Relaxed crystal structures

MnTe2 (Pa-3), relaxed in PBE:
{"group": "Pa-3", "cell": {"a": 6.62}, "sites": [["Mn", "4a", 0, 0, 0], ["Te", "8c", 0.3673, 0.3673, 0.3673]]}

BaTe2 (Pa-3), relaxed in PBE:
{"group": "Pa-3", "cell": {"a": 8.298}, "sites": [["Ba", "4a", 0, 0, 0], ["Te", "8c", 0.403, 0.403, 0.403]]}

ScTe2 (Pa-3), relaxed in PBE:
{"group": "Pa-3", "cell": {"a": 7.126}, "sites": [["Sc", "4a", 0, 0, 0], ["Te", "8c", 0.3704, 0.3704, 0.3704]]}

Sr2Pt (Pa-3), relaxed in PBE:
{"group": "Pa-3", "cell": {"a": 7.516}, "sites": [["Pt", "4a", 0, 0, 0], ["Sr", "8c", 0.3331, 0.3331, 0.3331]]}

Ca2Pt (Pa-3), relaxed in PBE:
{"group": "Pa-3", "cell": {"a": 7.082}, "sites": [["Pt", "4a", 0, 0, 0], ["Ca", "8c", 0.3298, 0.3298, 0.3298]]}

Eu2Pt (Pa-3), relaxed in PBE:
{"group": "Pa-3", "cell": {"a": 7.255}, "sites": [["Pt", "4a", 0, 0, 0], ["Eu", "8c", 0.335, 0.335, 0.335]]}

Yb2Pt (Pa-3), relaxed in PBE:
{"group": "Pa-3", "cell": {"a": 6.985}, "sites": [["Pt", "4a", 0, 0, 0], ["Yb", "8c", 0.3341, 0.3341, 0.3341]]}

Sr2Pt (Pca21), relaxed in PBE:
{"group": "Pca2_1", "cell": {"a": 7.725, "b": 7.325, "c": 7.352}, "sites": [["Sr", "4a", 0.12, 0.0838, 0], ["Sr", "4a", 0.2462, 0.5558, 0.157], ["Pt", "4a", 0.0423, 0.2804, 0.3875]]}
